Relaxed structures from a DFT study of the reaction Ge2H6(g) → GeH3* + GeH3* (dissociative adsorption) at the two atoms of one dimer (bare Si and bare Si) on otherwise H-covered Si(001)-2×1, with one Ga atom in the nearest like top site that isn't bonded to the site

They can include metastable forms and reference structures, such as a clean host or a free molecule. Learned potentials proposed many of the starting structures, and made any amorphous part.

A slab (GaGe2H51Si111), relaxed in r2SCAN+rVV10 with the first 64 atoms held:
165
Lattice="15.3748 0 0 0 15.3748 0 0 0 27.5" pbc="T T F"
H 1.922 0.789 6
H 5.766 0.789 6
H 9.609 0.789 6
H 13.453 0.789 6
H 1.922 3.055 6
H 5.766 3.055 6
H 9.609 3.055 6
H 13.453 3.055 6
H 1.922 4.633 6
H 5.766 4.633 6
H 9.609 4.633 6
H 13.453 4.633 6
H 1.922 6.899 6
H 5.766 6.899 6
H 9.609 6.899 6
H 13.453 6.899 6
H 1.922 8.476 6
H 5.766 8.476 6
H 9.609 8.476 6
H 13.453 8.476 6
H 1.922 10.742 6
H 5.766 10.742 6
H 9.609 10.742 6
H 13.453 10.742 6
H 1.922 12.32 6
H 5.766 12.32 6
H 9.609 12.32 6
H 13.453 12.32 6
H 1.922 14.586 6
H 5.766 14.586 6
H 9.609 14.586 6
H 13.453 14.586 6
Si 1.922 1.922 6.968
Si 5.766 1.922 6.968
Si 9.609 1.922 6.968
Si 13.453 1.922 6.968
Si 1.922 5.766 6.968
Si 5.766 5.766 6.968
Si 9.609 5.766 6.968
Si 13.453 5.766 6.968
Si 1.922 9.609 6.968
Si 5.766 9.609 6.968
Si 9.609 9.609 6.968
Si 13.453 9.609 6.968
Si 1.922 13.453 6.968
Si 5.766 13.453 6.968
Si 9.609 13.453 6.968
Si 13.453 13.453 6.968
Si 0 1.922 8.327
Si 3.844 1.922 8.327
Si 7.687 1.922 8.327
Si 11.531 1.922 8.327
Si 0 5.766 8.327
Si 3.844 5.766 8.327
Si 7.687 5.766 8.327
Si 11.531 5.766 8.327
Si 0 9.609 8.327
Si 3.844 9.609 8.327
Si 7.687 9.609 8.327
Si 11.531 9.609 8.327
Si 0 13.453 8.327
Si 3.844 13.453 8.327
Si 7.687 13.453 8.327
Si 11.531 13.453 8.327
Si 7.656 0.001 9.686
Si 11.56 0.001 9.685
Si 15.34 -0.001 9.683
Si 3.885 3.845 9.69
Si 7.657 3.844 9.689
Si 11.563 3.841 9.687
Si 15.344 3.844 9.684
Si 3.874 7.69 9.68
Si 7.652 7.686 9.689
Si 11.555 7.687 9.688
Si 15.343 7.688 9.682
Si 3.88 11.53 9.685
Si 7.653 11.531 9.681
Si 11.574 11.533 9.675
Si 15.347 11.531 9.683
Si 3.87 15.372 9.677
Si 9.619 11.546 10.935
Si 1.919 -0.001 10.956
Si 9.61 0.011 10.969
Si 1.925 3.844 10.958
Si 9.612 3.835 10.967
Si 1.922 7.687 10.958
Si 9.605 7.682 10.975
Si 1.925 11.53 10.959
Si 5.775 3.849 11.142
Si 13.454 3.839 11.126
Si 5.755 7.692 11.124
Si 13.451 7.689 11.117
Si 5.767 11.526 11.131
Si 13.457 11.535 11.121
Si 5.754 15.367 11.111
Si 13.452 15.372 11.122
Si 1.917 1.921 12.272
Si 9.596 1.925 12.306
Si 1.923 5.766 12.275
Si 9.572 5.755 12.303
Si 1.924 9.608 12.275
Si 9.58 9.63 12.259
Si 1.921 13.452 12.274
Si 9.608 13.453 12.267
Si 5.753 1.902 12.512
Si 13.451 1.913 12.526
Si 5.771 5.786 12.537
Si 13.462 5.773 12.518
Si 5.773 9.606 12.538
Si 13.462 9.61 12.517
Si 5.762 13.452 12.521
Si 13.451 13.451 12.528
Si 0.106 1.918 13.765
Si 3.731 1.917 13.76
Si 7.748 1.855 13.778
Si 11.434 1.925 13.784
Si 11.452 5.709 13.784
Si 0.111 5.765 13.767
Si 3.736 5.769 13.768
Si 7.768 5.874 13.818
Si 0.111 9.61 13.769
Si 3.736 9.607 13.77
Si 7.804 9.584 13.786
Si 11.43 9.656 13.753
Si 7.792 13.435 13.756
Si 0.108 13.452 13.767
Si 3.734 13.452 13.767
Si 11.417 13.451 13.765
Si 10.466 7.685 14.53
Ga 8.457 3.852 14.845
Si 0.716 -0.001 14.987
Si 3.123 -0.001 14.985
Si 0.716 3.84 14.983
Si 3.126 3.841 14.979
Si 0.714 7.687 14.989
Si 3.122 7.687 14.991
Si 0.718 11.532 14.987
Si 3.126 11.53 14.987
Si 8.371 11.523 14.979
Si 10.775 11.545 14.996
Si 8.4 15.335 14.983
Si 10.808 15.37 14.988
Si 10.892 3.821 15.065
Si 8.256 7.738 15.193
H 0.179 -0.001 16.38
H 3.66 0.002 16.379
H 0.186 3.842 16.379
H 3.653 3.834 16.377
H 11.53 3.842 16.414
H 0.173 7.687 16.381
H 3.654 7.687 16.387
H 0.181 11.53 16.381
H 3.658 11.533 16.382
H 7.847 11.539 16.377
H 11.328 11.52 16.382
H 7.868 15.328 16.379
H 11.338 15.354 16.385
H 7.767 3.647 16.617
H 6.034 5.422 16.743
Ge 7.042 4.663 17.591
H 9.984 6.01 17.775
H 6.316 3.708 18.535
Ge 8.751 5.975 18.662
H 8.237 7.382 18.916
H 9.094 5.296 19.985
